Relaxed structures: GaSb/In0.3125Al0.1875Ga0.5As0.75Sb0.25 on GaSb(001)

Each layer is strained to the substrate's lattice, and an alloy is one quasirandom cell.

Bulk In0.3125Al0.1875Ga0.5As0.75Sb0.25, strained in its (001) plane (3 Al, 12 As, 8 Ga, 5 In and 4 Sb atoms), relaxed in r2SCAN+rVV10:
32
Lattice="8.6394 0 0 0 8.6394 0 0 0 11.3805" pbc="T T T"
Al 0.081 4.475 0.726
Ga 4.259 4.453 0.768
Ga 4.351 8.507 0.836
Ga 8.619 8.488 0.803
As 2.16 4.48 2.095
As 2.147 8.489 2.115
Sb 6.486 4.349 2.18
As 6.508 8.58 2.211
In 2.092 2.169 3.473
Ga 6.56 2.069 3.552
Ga 2.166 6.478 3.572
Ga 6.473 6.541 3.646
As 0.011 6.401 4.889
As 8.552 2.241 5.001
As 4.31 6.491 4.954
Sb 4.412 2.133 5.066
Al 8.602 4.382 6.328
Al 4.345 4.469 6.404
Ga 4.337 8.485 6.418
In 8.613 8.586 6.361
As 2.141 4.382 7.614
As 6.487 4.486 7.736
As 2.247 8.584 7.705
As 6.387 8.492 7.831
In 2.179 2.17 9.067
In 6.454 2.188 9.118
In 2.161 6.48 9.266
Ga 6.468 6.469 9.288
As 4.404 6.482 10.731
As 8.546 6.496 10.692
Sb 0.022 2.137 10.801
Sb 4.292 2.157 10.841

A superlattice of the two layers (4 Al, 18 As, 38 Ga, 6 In and 30 Sb atoms), relaxed in r2SCAN:
96
Lattice="8.6394 0 0 0 8.6394 0 0 0 35.4096" pbc="T T T"
Ga 8.622 4.331 0.708
Ga 4.329 4.432 0.776
Ga 4.301 8.531 0.826
Ga 0.006 8.63 0.76
Sb 2.141 4.331 2.267
Sb 6.492 4.352 2.294
Sb 2.139 8.626 2.327
Sb 6.489 8.61 2.308
Ga 2.16 2.174 3.813
Ga 6.476 2.164 3.799
Ga 2.131 6.463 3.84
Ga 6.505 6.478 3.859
Sb 4.321 2.166 5.348
Sb 8.635 2.166 5.347
Sb 0.003 6.475 5.4
Sb 4.314 6.475 5.352
Ga 0.002 0.012 6.899
Ga 4.317 0.001 6.884
Ga 0 4.309 6.905
Ga 4.319 4.32 6.889
Sb 2.163 0.005 8.431
Sb 6.477 0.003 8.427
Sb 2.163 4.317 8.431
Sb 6.476 4.318 8.425
Ga 2.164 2.163 9.966
Ga 6.478 2.165 9.959
Ga 2.161 6.479 9.965
Ga 6.48 6.476 9.958
Sb 4.324 2.166 11.491
Sb 8.638 2.166 11.491
Sb 4.325 6.474 11.5
Sb 8.636 6.473 11.499
Ga 4.332 0.006 13.014
Ga 8.631 0.004 13.016
Ga 0.003 4.316 13.045
Ga 4.32 4.313 13.04
Sb 2.165 0.005 14.517
Sb 6.479 0.015 14.565
Sb 2.166 4.312 14.585
Sb 6.478 4.305 14.581
Ga 2.16 2.12 16.094
Ga 6.484 2.153 16.144
Ga 2.175 6.515 16.066
Ga 6.473 6.487 16.077
Sb 0.009 6.5 17.575
Sb 4.321 6.509 17.617
Sb 0.029 2.127 17.662
Sb 4.297 2.127 17.655
Ga 4.232 4.332 19.105
Al 0.115 4.354 19.117
Ga 4.334 8.622 19.234
Ga 8.638 8.589 19.194
Sb 6.477 4.318 20.525
As 2.175 4.417 20.499
As 2.146 8.543 20.53
As 6.509 8.623 20.591
In 2.095 2.167 21.949
Ga 2.172 6.474 21.934
Ga 6.561 2.081 21.97
Ga 6.472 6.538 21.988
As 0.008 6.396 23.258
As 4.318 6.488 23.33
As 8.54 2.244 23.436
Sb 4.427 2.136 23.503
Al 8.6 4.393 24.735
Al 4.348 4.48 24.812
Ga 4.342 8.474 24.826
In 8.608 8.57 24.77
As 2.143 4.389 26.023
As 6.487 4.492 26.148
As 2.248 8.579 26.12
As 6.385 8.484 26.251
In 2.184 2.174 27.485
In 6.451 2.192 27.536
In 2.164 6.475 27.689
Ga 6.466 6.463 27.709
As 8.543 6.489 29.108
Sb 0.02 2.142 29.222
As 4.408 6.47 29.16
Sb 4.295 2.169 29.276
Al 0.074 4.481 30.538
Ga 4.265 4.461 30.614
Ga 4.352 8.5 30.634
Ga 8.614 8.48 30.598
As 2.139 4.498 31.922
As 2.144 8.476 31.898
Sb 6.508 4.36 32.04
As 6.506 8.571 32.015
In 2.067 2.155 33.234
Ga 6.573 2.045 33.369
Ga 2.144 6.504 33.411
Ga 6.489 6.567 33.508
Sb 4.378 2.136 34.817
As 8.576 2.133 34.816
As 0.016 6.508 34.805
As 4.298 6.509 34.788
